Relaxed surfaces of CaNiBN (P4/nmm)

Miller indices refer to the conventional cell with roughly a = 3.5 Å, c = 7.4 Å. A slab's termination, or an adsorbate's site, needn't be the most stable one. Unless it was free, the lattice is the bulk crystal's, which may come from another functional.

A (001) slab (4 B, 4 Ca, 4 N and 4 Ni atoms), relaxed in r2SCAN+rVV10:
16
Lattice="3.4942 0 0 0 3.4942 0 0 0 27.7656" pbc="T T F"
Ca 0.874 0.874 7.509
N 2.621 2.621 7.546
B 2.621 2.621 8.933
Ni 2.621 0.874 10.092
Ni 0.874 2.621 10.092
B 0.874 0.874 11.26
N 0.874 0.874 12.646
Ca 2.621 2.621 12.682
Ca 0.874 0.874 15.083
N 2.621 2.621 15.12
B 2.621 2.621 16.506
Ni 2.621 0.874 17.674
Ni 0.874 2.621 17.674
B 0.874 0.874 18.833
N 0.874 0.874 20.22
Ca 2.621 2.621 20.257

A (001) slab with B2Ca2Ni2 beyond the crystal's formula (8 B, 8 Ca, 6 N and 8 Ni atoms), relaxed in r2SCAN+rVV10:
30
Lattice="3.4942 0 0 0 6.9884 0 0 0 27.7656" pbc="T T F"
Ca 0.874 2.696 7.547
N 2.621 4.368 7.54
Ca 0.874 6.039 7.546
B 2.621 4.368 8.946
B 2.621 0.874 9.134
Ni 0.874 0.874 10.031
Ni 2.621 2.623 10.065
Ni 0.874 4.368 10.105
Ni 2.621 6.113 10.064
B 0.874 2.613 11.268
B 0.874 6.123 11.265
N 0.874 6.114 12.649
Ca 2.621 0.874 12.681
N 0.874 2.622 12.652
Ca 2.621 4.368 12.689
N 2.621 0.872 15.114
Ca 0.874 2.62 15.084
N 2.621 4.369 15.117
Ca 0.874 6.115 15.077
B 2.621 0.881 16.498
B 2.621 4.36 16.5
Ni 0.874 0.872 17.701
Ni 2.621 2.62 17.734
Ni 0.874 4.369 17.702
Ni 2.621 6.115 17.661
B 0.874 2.62 18.631
B 0.874 6.115 18.82
Ca 2.621 0.798 20.219
Ca 2.621 4.444 20.219
N 0.874 6.115 20.225

A (001) slab with Ca2Ni2 beyond the crystal's formula (6 B, 8 Ca, 6 N and 8 Ni atoms), relaxed in r2SCAN+rVV10:
28
Lattice="3.4942 0 0 0 6.9884 0 0 0 27.7656" pbc="T T F"
Ca 0.874 2.735 7.713
N 2.621 4.369 7.662
Ca 0.874 6.001 7.714
B 2.621 4.367 9.094
Ni 0.874 0.87 10.1
Ni 2.621 2.576 10.131
Ni 2.621 6.157 10.135
Ni 0.874 4.367 10.163
B 0.874 2.556 11.258
B 0.874 6.177 11.264
N 0.874 2.624 12.644
Ca 2.621 0.872 12.686
Ca 2.621 4.368 12.676
N 0.874 6.111 12.65
N 2.621 0.87 15.122
Ca 0.874 2.622 15.079
N 2.621 4.372 15.115
Ca 0.874 6.115 15.09
B 2.621 0.939 16.508
B 2.621 4.306 16.502
Ni 0.874 0.918 17.635
Ni 0.874 4.326 17.631
Ni 2.621 6.115 17.603
Ni 2.621 2.624 17.665
B 0.874 6.115 18.672
Ca 2.621 0.759 20.052
Ca 2.621 4.481 20.052
N 0.874 6.114 20.104

A (001) slab with B2Ca2Ni2 beyond the crystal's formula (4 B, 4 Ca, 2 N and 4 Ni atoms), relaxed in r2SCAN+rVV10:
14
Lattice="3.4942 0 0 0 3.4942 0 0 0 27.7656" pbc="T T F"
Ca 0.874 0.874 7.642
B 2.621 2.621 9.1
Ni 2.621 0.874 10.054
Ni 0.874 2.621 10.054
B 0.874 0.874 11.277
N 0.874 0.874 12.658
Ca 2.621 2.621 12.683
Ca 0.874 0.874 15.082
N 2.621 2.621 15.108
B 2.621 2.621 16.489
Ni 2.621 0.874 17.711
Ni 0.874 2.621 17.711
B 0.874 0.874 18.666
Ca 2.621 2.621 20.123

A (001) slab with Ca4N2 beyond the crystal's formula (4 B, 8 Ca, 6 N and 4 Ni atoms), relaxed in r2SCAN+rVV10:
22
Lattice="3.4942 0 0 0 6.9884 0 0 0 25.0695" pbc="T T F"
Ca 2.621 1.114 7.479
Ca 2.621 4.126 7.479
N 0.874 2.619 7.601
Ca 0.874 2.62 9.936
N 2.621 0.837 9.983
N 2.621 4.405 9.977
Ca 0.874 6.117 10.032
B 2.621 0.871 11.371
B 2.621 4.371 11.365
Ni 0.874 0.873 12.544
Ni 2.621 2.621 12.525
Ni 0.874 4.368 12.523
Ni 2.621 6.114 12.546
B 0.874 2.623 13.699
B 0.874 6.112 13.705
Ca 2.621 4.366 15.037
Ca 2.621 0.874 15.133
N 0.874 2.657 15.087
N 0.874 6.078 15.093
N 2.621 0.875 17.469
Ca 0.874 2.38 17.591
Ca 0.874 6.357 17.591

A (001) slab with Ca2 beyond the crystal's formula (4 B, 6 Ca, 4 N and 4 Ni atoms), relaxed in r2SCAN+rVV10:
18
Lattice="3.4942 0 0 0 3.4942 0 0 0 32.5557" pbc="T T F"
Ca 2.621 2.621 7.529
N 2.621 2.621 9.874
Ca 0.874 0.874 10.048
B 2.621 2.621 11.291
Ni 2.621 0.874 12.478
Ni 0.874 2.621 12.478
B 0.874 0.874 13.659
N 0.874 0.874 15.043
Ca 2.621 2.621 15.078
Ca 0.874 0.874 17.478
N 2.621 2.621 17.512
B 2.621 2.621 18.897
Ni 2.621 0.874 20.077
Ni 0.874 2.621 20.077
B 0.874 0.874 21.265
Ca 2.621 2.621 22.508
N 0.874 0.874 22.681
Ca 0.874 0.874 25.027
